Relaxed point defects in AlIn3P4 (I-42m)

Each is one defect in a periodic cell, named by the atoms that it adds and removes. Nearby atoms may have rearranged, and its site needn't be the most stable one. Unless it was free, the lattice is the bulk crystal's, which may come from another functional.

One P vacancy (Al6In18P23, charge +3), relaxed in r2SCAN:
47
Lattice="2.8976 -8.6927 -5.7853 2.8976 8.6927 -5.7853 8.6927 -2.8976 5.7853" pbc="T T T"
In 5.805 -2.914 -8.743
In 8.995 -0.258 -8.363
In 5.546 3.194 -8.375
P 4.252 -4.266 -7.193
P 4.248 1.482 -7.151
P 7.275 -1.561 -7.146
In 6.115 -5.48 -6.064
Al 2.937 -2.856 -5.8
Al 8.721 -2.89 -5.77
Al 8.678 2.882 -5.75
In 5.807 0.012 -5.748
In 11.594 -0.024 -5.735
In 5.762 5.782 -5.735
P 13.081 -4.282 -4.393
P 4.274 -1.511 -4.402
P 10.051 -1.505 -4.394
P 7.329 1.514 -4.394
P 4.267 4.23 -4.408
P 7.367 -4.218 -4.334
In 8.751 -5.803 -2.897
In 11.547 -2.887 -2.913
In 5.787 -2.835 -2.89
In 2.881 0.021 -2.938
In 8.687 0.004 -2.866
In 5.822 2.889 -2.907
In 8.669 5.755 -2.932
P 10.187 -10.189 -1.425
P 10.234 -4.422 -1.382
P 1.404 -1.406 -1.425
P 7.164 -1.36 -1.367
P 4.42 1.341 -1.391
P 10.234 1.372 -1.391
P 7.158 4.425 -1.379
P 7.213 -7.118 -1.349
P 4.471 -4.383 -1.348
Al 11.252 5.453 -0.358
In 8.686 -2.907 -0.026
Al 5.824 0.018 0.002
Al 11.565 -0.009 -0.003
In 8.667 2.859 -0.025
P 10.258 -7.17 1.331
P 4.414 -1.356 1.346
P 7.171 -4.424 1.361
P 10.208 -1.39 1.351
P 7.174 1.361 1.389
In 8.67 -5.82 2.844
In 8.72 -0.025 2.845

One P vacancy (Al6In18P23, charge -3), relaxed in r2SCAN:
47
Lattice="2.8976 -8.6927 -5.7853 2.8976 8.6927 -5.7853 8.6927 -2.8976 5.7853" pbc="T T T"
In 5.99 2.196 -9.012
In 5.802 -2.844 -8.639
P 7.39 -1.431 -7.208
P 4.334 -4.3 -7.133
P 4.247 1.519 -7.123
Al 2.918 -2.971 -5.781
Al 8.648 -2.886 -5.787
In 5.792 -0.019 -5.781
Al 2.899 2.894 -5.765
Al 2.957 -8.29 -5.655
In 5.519 -6.316 -5.621
P 7.256 -4.354 -4.515
P 13.176 -4.173 -4.426
P 4.271 -1.561 -4.399
P 10.074 -1.544 -4.389
P 7.35 1.537 -4.41
P 4.267 4.304 -4.413
In 5.618 -8.209 -3.006
In 8.66 -5.769 -2.932
In 5.781 -3.027 -2.917
In 2.919 -0.021 -2.878
In 8.696 -0.007 -2.887
In 5.806 2.918 -2.913
In 11.602 -2.921 -2.847
P 4.352 -4.572 -1.472
P 10.174 -10.152 -1.436
P 10.224 -4.472 -1.364
P 7.164 -1.434 -1.404
P 4.49 1.355 -1.439
P 10.227 1.383 -1.37
P 7.168 4.466 -1.393
P 7.242 -7.123 -1.299
P 1.325 -1.244 -1.293
In 2.922 -2.902 -0.089
Al 5.818 -5.749 -0.011
In 8.71 -2.915 0.01
Al 5.79 -0.028 -0.047
In 8.726 2.966 0.012
In 8.75 -8.645 0.064
P 7.163 1.387 1.334
P 7.168 -4.401 1.426
P 10.211 -1.363 1.401
P 4.305 -1.261 1.357
P 10.368 -7.259 1.49
In 5.726 -2.789 2.848
In 8.781 -5.782 2.933
In 8.692 0.078 2.897

One P vacancy (Al6In18P23, charge +1), relaxed in r2SCAN:
47
Lattice="2.8976 -8.6927 -5.7853 2.8976 8.6927 -5.7853 8.6927 -2.8976 5.7853" pbc="T T T"
In 5.841 -2.943 -8.625
P 7.34 -1.43 -7.237
P 4.356 1.54 -7.234
P 4.291 -4.33 -7.101
Al 2.917 -2.904 -5.78
Al 8.693 -2.842 -5.833
In 5.796 -0.002 -5.778
In 11.566 -0.006 -5.786
Al 2.951 2.897 -5.836
Al 8.7 2.916 -5.752
In 5.79 5.772 -5.757
In 5.798 -5.818 -5.626
P 13.099 -4.324 -4.358
P 7.345 -4.213 -4.382
P 4.282 -1.528 -4.393
P 10.055 -1.519 -4.398
P 7.308 1.534 -4.378
P 4.271 4.248 -4.395
In 5.642 -8.392 -3.014
In 3.146 -5.91 -2.971
In 8.718 -5.755 -2.868
In 5.814 -2.864 -2.86
In 11.592 -2.866 -2.886
In 2.914 0.023 -2.913
In 8.683 0.009 -2.883
In 11.621 2.817 -2.936
In 5.773 2.889 -2.854
In 8.613 5.819 -2.924
P 10.2 -10.202 -1.425
P 7.167 -7.123 -1.374
P 4.455 -4.41 -1.366
P 10.254 -4.41 -1.365
P 1.403 -1.416 -1.427
P 10.235 1.366 -1.385
P 7.159 4.429 -1.369
P 7.175 -1.352 -1.347
P 4.379 1.366 -1.315
Al 11.279 5.459 -0.308
In 8.705 -2.897 0.01
Al 5.785 -0.006 0.02
In 8.664 2.856 -0.006
P 10.264 -1.364 1.343
P 10.315 -7.264 1.362
P 7.182 -4.408 1.407
P 4.318 -1.282 1.389
P 7.155 1.366 1.411
In 8.746 0.001 2.861

One P vacancy (Al6In18P23, charge -1), relaxed in r2SCAN:
47
Lattice="2.8976 -8.6927 -5.7853 2.8976 8.6927 -5.7853 8.6927 -2.8976 5.7853" pbc="T T T"
In 5.758 2.359 -9.151
In 5.829 -2.945 -8.564
P 7.4 -1.323 -7.351
P 4.254 1.522 -7.177
P 4.384 -4.414 -6.97
Al 8.716 -2.755 -5.887
In 5.801 0.003 -5.817
Al 2.898 2.894 -5.788
Al 2.951 -2.945 -5.735
Al 14.29 -2.763 -5.539
In 5.945 -6.037 -5.435
P 7.418 -4.153 -4.441
P 4.288 -1.517 -4.377
P 10.101 -1.488 -4.423
P 7.326 1.535 -4.415
P 4.259 4.267 -4.405
P 13.045 -4.364 -4.307
In 5.819 -8.28 -3.292
In 8.725 -5.721 -2.894
In 5.782 -2.963 -2.882
In 8.697 0.001 -2.913
In 5.802 2.907 -2.908
In 11.55 -2.91 -2.848
In 2.901 0.003 -2.836
In 11.59 2.957 -2.82
P 4.31 -4.612 -1.587
P 10.176 -10.181 -1.371
P 7.162 -7.105 -1.425
P 7.205 -1.422 -1.395
P 4.491 1.359 -1.376
P 10.202 1.378 -1.366
P 7.161 4.451 -1.388
P 10.257 -4.457 -1.32
P 1.301 -1.234 -1.234
Al 5.748 -5.771 -0.064
In 2.878 -2.976 -0.12
In 8.684 -8.59 -0.014
In 8.716 -2.918 0.037
Al 5.837 -0.054 -0.029
In 8.642 2.877 0.017
P 4.378 -1.396 1.278
P 10.246 -7.163 1.434
P 7.137 -4.423 1.373
P 10.234 -1.372 1.403
P 7.155 1.337 1.424
In 5.762 -2.859 2.871
In 8.748 0.019 2.958

One P vacancy (Al6In18P23, charge +2, atomic moments summing to 0.4 μB), relaxed in r2SCAN:
47
Lattice="2.8976 -8.6927 -5.7853 2.8976 8.6927 -5.7853 8.6927 -2.8976 5.7853" pbc="T T T"
In 5.82 -2.926 -8.684
In 8.753 0.007 -8.585
In 5.784 2.98 -8.563
P 4.252 -4.288 -7.167
P 7.3 -1.509 -7.176
P 4.288 1.5 -7.177
In 5.996 -5.604 -5.914
Al 2.917 -2.884 -5.788
Al 8.713 -2.87 -5.805
In 5.797 -0.002 -5.758
In 11.573 -0.02 -5.761
Al 2.909 2.897 -5.809
In 5.776 5.773 -5.752
Al 8.697 2.902 -5.744
P 13.09 -4.302 -4.374
P 7.367 -4.208 -4.352
P 4.272 -1.529 -4.397
P 10.052 -1.518 -4.393
P 7.319 1.524 -4.391
P 4.269 4.242 -4.4
In 8.733 -5.784 -2.883
In 5.799 -2.851 -2.874
In 11.567 -2.884 -2.896
In 2.891 0.015 -2.933
In 8.687 0.007 -2.877
In 5.801 2.893 -2.887
In 11.597 2.851 -2.925
In 8.647 5.79 -2.916
P 10.197 -10.193 -1.416
P 7.195 -7.117 -1.353
P 10.238 -4.42 -1.372
P 1.405 -1.404 -1.417
P 7.171 -1.357 -1.362
P 4.411 1.341 -1.371
P 10.233 1.369 -1.387
P 7.161 4.424 -1.375
P 4.472 -4.392 -1.347
Al 11.289 5.482 -0.303
In 8.691 -2.904 -0.009
Al 5.806 0 0.009
In 8.671 2.862 -0.018
P 10.271 -7.211 1.35
P 10.232 -1.377 1.344
P 7.18 -4.413 1.396
P 4.378 -1.333 1.367
P 7.161 1.367 1.393
In 8.72 -0.018 2.843

One P vacancy (Al6In18P23, charge -2, atomic moments summing to 0.5 μB), relaxed in r2SCAN:
47
Lattice="2.8976 -8.6927 -5.7853 2.8976 8.6927 -5.7853 8.6927 -2.8976 5.7853" pbc="T T T"
In 5.916 2.237 -9.118
In 5.817 -2.902 -8.601
P 7.391 -1.385 -7.273
P 4.264 1.526 -7.167
P 4.36 -4.354 -7.048
Al 8.697 -2.808 -5.838
In 5.792 -0.008 -5.802
Al 2.905 2.892 -5.787
Al 2.937 -2.959 -5.745
Al 14.364 -2.684 -5.607
In 5.799 -6.099 -5.5
P 7.37 -4.223 -4.461
P 13.083 -4.296 -4.361
P 4.28 -1.534 -4.378
P 10.094 -1.507 -4.402
P 7.339 1.535 -4.416
P 4.262 4.285 -4.415
In 5.674 -8.221 -3.155
In 8.702 -5.744 -2.905
In 5.786 -2.987 -2.889
In 8.692 -0.001 -2.898
In 5.804 2.913 -2.918
In 11.571 -2.915 -2.841
In 2.904 -0.003 -2.849
P 4.331 -4.593 -1.535
P 10.164 -10.172 -1.413
P 7.197 -7.114 -1.372
P 7.184 -1.423 -1.388
P 4.49 1.365 -1.407
P 10.215 1.379 -1.37
P 7.163 4.457 -1.395
P 10.243 -4.466 -1.33
P 1.305 -1.243 -1.266
In 2.902 -2.939 -0.108
In 8.716 -8.615 0.018
Al 5.783 -5.761 -0.043
In 8.712 -2.917 0.03
Al 5.807 -0.036 -0.032
In 8.668 2.907 0.008
P 4.318 -1.309 1.319
P 7.148 -4.414 1.4
P 10.229 -1.365 1.398
P 7.159 1.355 1.389
P 10.322 -7.238 1.464
In 5.729 -2.819 2.847
In 8.741 -5.769 2.941
In 8.728 0.04 2.934

One P vacancy (Al6In18P23, charge -4, atomic moments summing to 0.5 μB), relaxed in r2SCAN:
47
Lattice="2.8976 -8.6927 -5.7853 2.8976 8.6927 -5.7853 8.6927 -2.8976 5.7853" pbc="T T T"
In 5.79 -2.844 -8.636
P 7.385 -1.471 -7.181
P 4.307 -4.272 -7.139
P 4.278 1.55 -7.149
Al 8.661 -2.895 -5.763
In 5.799 -0.01 -5.797
Al 2.909 2.886 -5.771
Al 3.092 -8.319 -5.556
In 5.425 -6.271 -5.543
P 7.277 -4.352 -4.499
P 13.186 -4.168 -4.424
P 4.272 -1.543 -4.403
P 10.092 -1.525 -4.401
P 7.345 1.543 -4.407
P 4.267 4.298 -4.403
In 3.129 -6.374 -3.303
In 5.509 -8.33 -3.144
In 8.63 -5.801 -2.912
In 5.79 -3.02 -2.925
In 11.618 -2.899 -2.857
In 2.917 -0.018 -2.859
In 8.709 0 -2.894
In 5.794 2.907 -2.886
P 4.357 -4.558 -1.477
P 10.243 -10.204 -1.369
P 7.164 -7.195 -1.364
P 10.212 -4.449 -1.385
P 7.167 -1.416 -1.411
P 4.45 1.377 -1.39
P 10.232 1.388 -1.368
P 7.18 4.462 -1.383
P 1.331 -1.267 -1.293
In 2.942 -2.907 -0.079
In 8.755 -8.629 0.019
Al 5.816 -5.771 -0.042
Al 11.589 -5.832 -0.007
In 8.701 -2.91 0.009
Al 5.783 -0.029 -0.042
In 8.727 2.96 0.041
P 7.156 1.372 1.349
P 7.154 -4.419 1.4
P 10.209 -1.361 1.403
P 4.371 -1.318 1.36
P 10.31 -7.187 1.451
In 8.773 -5.76 2.915
In 5.782 -2.801 2.875
In 8.68 0.057 2.923

One Al vacancy (Al5In18P24, charge -3), relaxed in r2SCAN:
47
Lattice="2.8976 -8.6927 -5.7853 2.8976 8.6927 -5.7853 8.6927 -2.8976 5.7853" pbc="T T T"
In 5.704 -2.869 -8.716
P 4.276 -4.309 -7.154
P 7.339 -1.531 -7.204
P 4.268 1.531 -7.19
Al 2.901 -2.939 -5.79
Al 8.715 -2.878 -5.809
In 5.811 -0.001 -5.819
In 5.748 -5.851 -5.678
P 4.182 -7.42 -4.496
P 13.203 -4.192 -4.482
P 7.354 -4.25 -4.414
P 4.285 -1.532 -4.431
P 10.087 -1.522 -4.408
P 7.328 1.533 -4.398
P 4.261 4.276 -4.41
In 5.757 -8.607 -2.957
In 2.99 -5.847 -2.953
In 8.691 -5.806 -2.885
In 11.639 -2.985 -2.943
In 5.798 -2.91 -2.897
In 8.724 0.002 -2.887
In 5.783 2.916 -2.883
In 2.852 -0.095 -2.843
P 7.159 -7.156 -1.36
P 4.439 -4.43 -1.367
P 10.21 -4.426 -1.354
P 7.165 -1.366 -1.374
P 4.403 1.375 -1.389
P 10.23 1.39 -1.374
P 7.189 4.433 -1.388
P 10.292 -10.302 -1.299
P 1.295 -1.299 -1.298
In 8.748 -8.737 -0.098
In 2.846 -2.859 -0.094
Al 5.816 -5.776 0.015
In 8.689 -2.901 0.045
Al 5.754 -0.002 -0.002
Al 11.589 -0.012 -0.001
In 8.74 2.95 0.094
P 10.223 -7.199 1.37
P 7.16 -4.426 1.43
P 4.387 -1.38 1.359
P 10.224 -1.365 1.412
P 7.145 1.367 1.356
In 8.799 -5.76 2.932
In 5.83 -2.79 2.932
In 8.596 -0.044 2.947

One Al vacancy (Al5In18P24, charge -2, atomic moments summing to 0.5 μB), relaxed in r2SCAN:
47
Lattice="2.8976 -8.6927 -5.7853 2.8976 8.6927 -5.7853 8.6927 -2.8976 5.7853" pbc="T T T"
In 5.7 -2.843 -8.727
P 4.292 -4.291 -7.15
P 7.33 -1.53 -7.205
P 4.274 1.526 -7.197
Al 2.901 -2.932 -5.787
Al 8.707 -2.88 -5.806
In 5.803 -0.003 -5.816
Al 2.91 2.896 -5.807
In 5.752 -5.847 -5.673
P 4.171 -7.423 -4.522
P 13.209 -4.164 -4.518
P 7.353 -4.256 -4.407
P 4.282 -1.535 -4.42
P 10.083 -1.539 -4.393
P 7.319 1.53 -4.397
P 4.25 4.285 -4.406
In 5.734 -8.604 -2.947
In 2.999 -5.862 -2.942
In 8.694 -5.806 -2.875
In 11.651 -2.996 -2.939
In 5.799 -2.911 -2.892
In 2.868 -0.061 -2.86
In 8.719 0.005 -2.885
In 5.777 2.913 -2.882
P 10.266 -10.278 -1.374
P 7.172 -7.181 -1.36
P 4.424 -4.42 -1.362
P 10.216 -4.428 -1.356
P 7.17 -1.369 -1.374
P 4.406 1.378 -1.376
P 10.222 1.394 -1.371
P 7.179 4.415 -1.371
P 1.289 -1.284 -1.342
In 8.745 -8.742 -0.013
Al 5.805 -5.791 0.015
In 8.697 -2.9 0.034
In 2.833 -2.846 -0.046
Al 5.767 -0.007 -0.001
In 8.744 2.944 0.111
P 10.241 -7.195 1.393
P 7.162 -4.437 1.408
P 4.387 -1.364 1.38
P 10.244 -1.362 1.387
P 7.148 1.355 1.378
In 8.762 -5.771 2.923
In 5.802 -2.864 2.912
In 8.673 -0.024 2.922

One In vacancy (Al6In17P24, charge -3), relaxed in r2SCAN:
47
Lattice="2.8976 -8.6927 -5.7853 2.8976 8.6927 -5.7853 8.6927 -2.8976 5.7853" pbc="T T T"
Al 5.796 -0.003 -11.54
In 5.895 -2.85 -8.593
In 8.636 -0.087 -8.595
In 5.715 2.849 -8.575
P 4.265 -4.261 -7.157
P 7.239 -1.439 -7.022
P 4.357 1.44 -7.018
Al 8.657 -2.877 -5.868
In 5.796 -5.817 -5.783
In 11.556 -0.012 -5.754
In 5.798 5.776 -5.784
Al 2.924 -2.869 -5.718
Al 8.659 2.865 -5.72
P 4.353 -1.439 -4.556
P 7.229 1.43 -4.57
P 4.262 -7.323 -4.364
P 7.326 -4.267 -4.415
P 13.127 -4.26 -4.354
P 10.037 -1.563 -4.401
P 4.249 4.264 -4.406
In 5.702 -2.849 -2.983
In 2.956 -0.082 -2.985
In 8.641 0.089 -3
In 5.881 2.841 -3.004
In 8.685 -5.788 -2.885
In 8.687 5.787 -2.897
In 11.646 -2.795 -2.815
P 10.219 -10.219 -1.371
P 7.157 -7.162 -1.375
P 4.452 -4.427 -1.38
P 10.237 -4.426 -1.386
P 1.373 -1.352 -1.376
P 7.167 -1.362 -1.437
P 4.429 1.373 -1.426
P 10.2 1.38 -1.388
P 7.17 4.401 -1.387
Al 11.628 -0.019 -0.087
In 8.705 -2.867 -0.034
Al 5.802 0.001 -0.047
In 8.72 2.921 0.01
P 10.216 -7.184 1.382
P 7.19 -4.402 1.365
P 4.435 -1.351 1.37
P 10.239 -1.352 1.365
P 7.165 1.37 1.374
In 8.696 -5.797 2.894
In 8.712 -0.002 2.89

One In vacancy (Al6In17P24, charge -2, atomic moments summing to 0.5 μB), loosely relaxed in r2SCAN:
47
Lattice="2.8976 -8.6927 -5.7853 2.8976 8.6927 -5.7853 8.6927 -2.8976 5.7853" pbc="T T T"
Al 5.795 -0.001 -11.547
In 5.908 -2.85 -8.566
In 8.653 -0.099 -8.593
In 5.831 2.869 -8.617
P 4.27 -4.261 -7.154
P 4.249 1.54 -7.127
P 7.25 -1.426 -7.009
Al 8.665 -2.885 -5.855
In 5.809 -5.813 -5.795
In 11.559 -0.011 -5.759
In 5.802 5.782 -5.779
Al 2.928 -2.886 -5.713
Al 2.893 2.91 -5.748
Al 8.671 2.878 -5.731
P 4.328 -1.397 -4.589
P 7.204 1.46 -4.599
P 4.294 -7.346 -4.379
P 7.321 -4.257 -4.419
P 13.152 -4.293 -4.364
P 10.039 -1.553 -4.39
P 4.27 4.279 -4.374
In 5.719 -2.807 -3.015
In 2.949 -0.085 -2.966
In 8.608 0.08 -3.014
In 5.884 2.843 -2.981
In 8.669 -5.793 -2.894
In 11.608 -2.909 -2.856
In 8.688 5.785 -2.894
P 10.213 -10.219 -1.367
P 7.158 -7.165 -1.374
P 10.214 -4.455 -1.367
P 4.476 -4.389 -1.393
P 1.372 -1.36 -1.368
P 7.164 -1.357 -1.44
P 10.217 1.34 -1.415
P 4.431 1.368 -1.426
P 7.186 4.392 -1.379
In 8.696 -2.868 -0.032
Al 5.797 0.001 -0.042
In 8.727 2.895 0.008
P 10.219 -7.204 1.406
P 7.194 -4.407 1.37
P 4.44 -1.357 1.372
P 10.212 -1.368 1.401
P 7.161 1.37 1.373
In 8.702 -5.794 2.899
In 8.695 0.01 2.905

One interstitial P atom (Al6In18P25, charge +1), relaxed in r2SCAN:
49
Lattice="2.8976 -8.6927 -5.7853 2.8976 8.6927 -5.7853 8.6927 -2.8976 5.7853" pbc="T T T"
In 5.833 -2.754 -8.768
In 5.755 2.867 -8.65
In 8.729 0.101 -8.359
P 4.274 -4.147 -7.225
P 7.268 -1.482 -7.088
P 4.234 1.544 -7.133
In 5.797 -5.653 -5.852
In 5.837 5.512 -5.862
Al 2.902 -2.848 -5.791
Al 14.286 -2.849 -5.827
Al 8.681 -2.847 -5.749
In 11.625 0.035 -5.703
In 5.756 0.052 -5.719
Al 8.717 2.921 -5.709
P 4.306 -7.271 -4.504
P 7.314 -4.212 -4.393
P 13.008 -4.204 -4.404
P 4.245 -1.487 -4.38
P 10.046 -1.47 -4.377
P 7.306 1.571 -4.373
P 4.22 4.255 -4.393
In 8.698 -5.726 -2.905
In 5.798 -2.835 -2.902
In 8.664 0.036 -2.868
In 2.886 0.075 -2.93
In 5.767 2.924 -2.867
In 11.557 2.898 -2.864
In 8.61 5.835 -2.868
In 11.525 -2.858 -2.848
P 4.527 -4.51 -1.455
P 10.161 -10.126 -1.428
P 1.407 -1.303 -1.379
P 7.137 -1.334 -1.362
P 4.384 1.423 -1.379
P 10.184 1.405 -1.356
P 7.113 4.469 -1.358
P 7.269 -7.061 -1.269
P 10.18 -4.382 -1.34
In 8.651 -2.859 0.026
Al 11.539 0.016 0.005
Al 5.778 0.067 -0.028
In 8.636 2.93 0.001
P 2.213 -0.612 0.685
P 4.335 -1.292 1.302
P 10.263 -7.119 1.436
P 10.169 -1.325 1.382
P 7.128 1.411 1.387
P 7.148 -4.357 1.451
In 8.694 0.088 2.887

One interstitial P atom (Al6In18P25, charge +3), relaxed in r2SCAN:
49
Lattice="2.8976 -8.6927 -5.7853 2.8976 8.6927 -5.7853 8.6927 -2.8976 5.7853" pbc="T T T"
Al 5.798 0.019 -11.538
In 5.816 -2.895 -8.674
In 8.675 -0.001 -8.678
P 7.315 -1.515 -7.17
P 4.305 1.552 -7.183
P 4.325 -4.236 -7.122
In 5.804 -5.807 -5.761
Al 2.915 -2.92 -5.755
Al 8.689 -2.874 -5.823
In 5.792 -0.001 -5.824
Al 3.02 2.897 -5.781
In 5.798 5.781 -5.778
P 7.284 1.554 -4.467
P 4.285 -7.313 -4.401
P 7.372 -4.27 -4.424
P 10.102 -1.56 -4.445
P 4.271 -1.492 -4.406
P 4.284 4.279 -4.383
P 13.151 -4.224 -4.347
In 8.696 0.005 -3.117
In 5.777 -2.944 -2.959
In 2.944 -5.779 -2.903
In 11.61 -2.852 -2.874
In 5.797 2.88 -2.907
In 8.659 -5.763 -2.845
In 2.886 -0.083 -2.829
P 7.178 -7.19 -1.389
P 10.291 -4.468 -1.415
P 4.45 -4.392 -1.381
P 4.392 1.383 -1.415
P 7.125 4.461 -1.435
P 10.184 -10.259 -1.349
P 1.317 -1.402 -1.342
P 7.258 -1.315 -1.307
P 10.124 1.306 -1.294
In 8.701 -8.688 0
Al 5.795 -5.809 -0.044
In 8.691 -3.135 -0.002
Al 5.658 -0.013 -0.02
P 8.685 0.004 0.002
In 8.694 3.146 -0.001
P 10.121 -1.32 1.296
P 7.249 1.307 1.278
P 10.224 -7.187 1.384
P 7.108 -4.48 1.418
P 4.391 -1.374 1.384
In 8.728 -5.782 2.848
In 5.78 -2.868 2.868
In 8.692 0.006 3.109

One interstitial P atom (Al6In18P25, charge -1), loosely relaxed in r2SCAN:
49
Lattice="2.8976 -8.6927 -5.7853 2.8976 8.6927 -5.7853 8.6927 -2.8976 5.7853" pbc="T T T"
Al 5.782 0.052 -11.524
In 5.793 -2.883 -8.698
In 8.682 0.006 -8.636
In 5.72 2.888 -8.602
P 4.315 -4.274 -7.186
P 7.324 -1.556 -7.148
P 4.29 1.483 -7.023
In 5.788 -5.809 -5.751
Al 2.968 -2.905 -5.817
Al 8.654 -2.948 -5.787
In 5.821 -0.065 -5.749
In 11.568 0.002 -5.691
Al 8.648 2.902 -5.706
In 5.789 5.784 -5.731
P 7.315 -4.308 -4.361
P 4.297 -1.585 -4.352
P 10.023 -1.617 -4.426
P 4.241 4.266 -4.397
P 4.252 -7.293 -4.342
P 13.116 -4.148 -4.305
P 7.3 1.519 -4.346
In 8.662 -0.039 -2.917
In 5.748 2.872 -2.876
In 8.622 -5.809 -2.756
In 5.78 -2.972 -2.835
In 11.561 -2.825 -2.789
In 2.931 -0.069 -2.826
P 10.95 0.923 -2.149
P 7.135 -1.414 -1.377
P 7.099 4.461 -1.416
P 10.216 -10.18 -1.341
P 7.102 -7.176 -1.269
P 4.385 -4.455 -1.321
P 10.214 -4.425 -1.329
P 1.371 -1.347 -1.286
P 4.43 1.354 -1.336
P 9.417 1.032 -0.512
In 8.703 -2.86 0.033
Al 5.833 0.018 0.034
Al 11.512 0.02 0.041
In 8.522 3.166 0.214
P 10.313 -7.148 1.326
P 7.13 -4.358 1.394
P 4.419 -1.343 1.403
P 10.269 -1.454 1.478
P 7.069 1.403 1.518
In 8.823 -5.617 2.774
In 5.787 -2.843 2.937
In 8.71 0.003 2.877

One interstitial P atom (Al6In18P25, charge -3), relaxed in r2SCAN:
49
Lattice="2.8976 -8.6927 -5.7853 2.8976 8.6927 -5.7853 8.6927 -2.8976 5.7853" pbc="T T T"
In 5.623 -2.934 -8.658
In 8.708 -0.066 -8.632
P 7.306 -1.59 -7.17
P 4.255 1.496 -7.232
P 4.605 -4.53 -6.827
In 5.812 0.004 -5.84
In 11.599 -0.036 -5.769
In 5.725 5.774 -5.835
Al 8.661 -2.915 -5.748
In 6.092 -6.011 -5.603
P 13.318 -4.082 -4.626
P 4.28 -1.56 -4.537
P 4.343 -7.395 -4.391
P 10.079 -1.576 -4.378
P 7.325 1.527 -4.425
P 4.217 4.268 -4.42
P 7.463 -4.324 -4.287
In 2.886 0.007 -3.105
In 2.882 -5.83 -3
In 5.767 -2.962 -3
In 8.703 -0.018 -2.888
In 5.79 2.921 -2.904
In 11.524 -3.095 -2.834
In 8.616 5.823 -2.805
In 8.935 -5.716 -2.725
P 11.633 -5.709 -2.66
P 10.258 -10.108 -1.485
P 1.423 -1.353 -1.539
P 7.065 -1.385 -1.481
P 4.429 1.274 -1.512
P 7.199 -7.166 -1.382
P 4.389 -4.453 -1.434
P 10.215 1.399 -1.393
P 7.136 4.411 -1.314
P 9.942 -4.113 -0.946
Al 11.628 -5.779 -0.273
Al 0.121 0.109 -0.206
Al 5.699 -0.09 -0.128
Al 11.586 -0.013 -0.064
Al 5.784 -5.8 -0.036
In 8.419 -2.654 0.23
In 8.705 2.907 0.185
P 6.993 1.242 1.233
P 10.258 -7.134 1.276
P 4.37 -1.431 1.339
P 10.166 -1.203 1.411
P 7.02 -4.41 1.456
In 8.684 -5.805 2.802
In 8.774 0.287 2.955

One interstitial P atom (Al6In18P25, charge +2, atomic moments summing to 0.5 μB), loosely relaxed in r2SCAN:
49
Lattice="2.8976 -8.6927 -5.7853 2.8976 8.6927 -5.7853 8.6927 -2.8976 5.7853" pbc="T T T"
In 5.78 -2.868 -8.665
In 8.677 0.015 -8.663
P 7.31 -1.51 -7.163
P 4.289 1.554 -7.184
P 4.304 -4.256 -7.138
In 5.802 -5.8 -5.767
Al 2.917 -2.917 -5.774
Al 8.669 -2.886 -5.807
Al 14.467 -2.867 -5.752
In 5.771 -0.001 -5.819
Al 3.025 2.911 -5.77
P 7.239 1.587 -4.467
P 4.276 -7.31 -4.398
P 7.357 -4.279 -4.41
P 13.115 -4.223 -4.364
P 4.27 -1.509 -4.405
P 10.083 -1.543 -4.445
P 4.276 4.31 -4.371
In 8.673 0.043 -3.144
In 5.792 -2.948 -2.964
In 2.932 -5.771 -2.902
In 8.696 -5.823 -2.901
In 11.579 -2.853 -2.87
In 5.778 2.917 -2.872
In 2.928 -0.084 -2.809
P 10.2 -10.221 -1.358
P 7.159 -7.154 -1.379
P 10.267 -4.469 -1.41
P 4.432 -4.375 -1.38
P 4.42 1.377 -1.381
P 7.14 4.456 -1.392
P 1.318 -1.382 -1.341
P 7.212 -1.344 -1.332
P 10.165 1.366 -1.333
P 8.969 -0.297 -0.277
In 8.688 -8.672 -0.014
Al 5.772 -5.793 -0.04
In 8.68 -3.176 0.026
In 2.902 -2.879 0.022
Al 5.748 0.022 0.029
In 8.657 3.03 0.047
P 10.227 -7.178 1.373
P 7.076 -4.478 1.449
P 10.18 -1.362 1.366
P 4.405 -1.348 1.393
P 7.198 1.36 1.366
In 8.741 -5.776 2.846
In 5.764 -2.85 2.909
In 8.671 0.032 3.002

One interstitial P atom (Al6In18P25, charge -2, atomic moments summing to 0.5 μB), loosely relaxed in r2SCAN:
49
Lattice="2.8976 -8.6927 -5.7853 2.8976 8.6927 -5.7853 8.6927 -2.8976 5.7853" pbc="T T T"
In 8.704 -0.052 -8.655
In 5.691 -2.921 -8.645
P 7.322 -1.57 -7.162
P 4.265 1.51 -7.21
P 4.567 -4.5 -6.891
Al 8.677 -2.914 -5.756
In 5.811 0.004 -5.829
In 11.595 -0.038 -5.771
In 5.755 5.776 -5.832
In 6.079 -6.004 -5.681
P 13.265 -4.143 -4.563
P 4.271 -1.548 -4.516
P 4.336 -7.374 -4.411
P 10.081 -1.574 -4.378
P 7.337 1.534 -4.439
P 4.233 4.272 -4.422
P 7.431 -4.323 -4.328
In 2.87 0.004 -3.075
In 2.895 -5.829 -2.979
In 5.764 -2.957 -3.003
In 8.707 -0.003 -2.907
In 5.806 2.919 -2.923
In 8.854 -5.752 -2.754
In 11.554 -3.046 -2.823
In 8.636 5.816 -2.834
P 11.603 -5.72 -2.477
P 1.418 -1.359 -1.505
P 7.051 -1.348 -1.506
P 4.45 1.274 -1.528
P 10.249 -10.148 -1.45
P 7.19 -7.179 -1.379
P 4.405 -4.446 -1.434
P 10.218 1.398 -1.401
P 7.142 4.416 -1.341
P 9.951 -4.149 -1.024
Al 11.605 -5.791 -0.163
Al 0.099 0.066 -0.157
Al 5.715 -0.064 -0.114
Al 11.583 -0.004 -0.051
Al 5.796 -5.791 -0.038
In 8.422 -2.641 0.138
In 8.697 2.903 0.118
P 10.242 -7.152 1.309
P 4.39 -1.413 1.339
P 7.031 1.28 1.258
P 7.064 -4.398 1.421
P 10.16 -1.237 1.391
In 8.686 -5.791 2.818
In 8.738 0.214 2.957
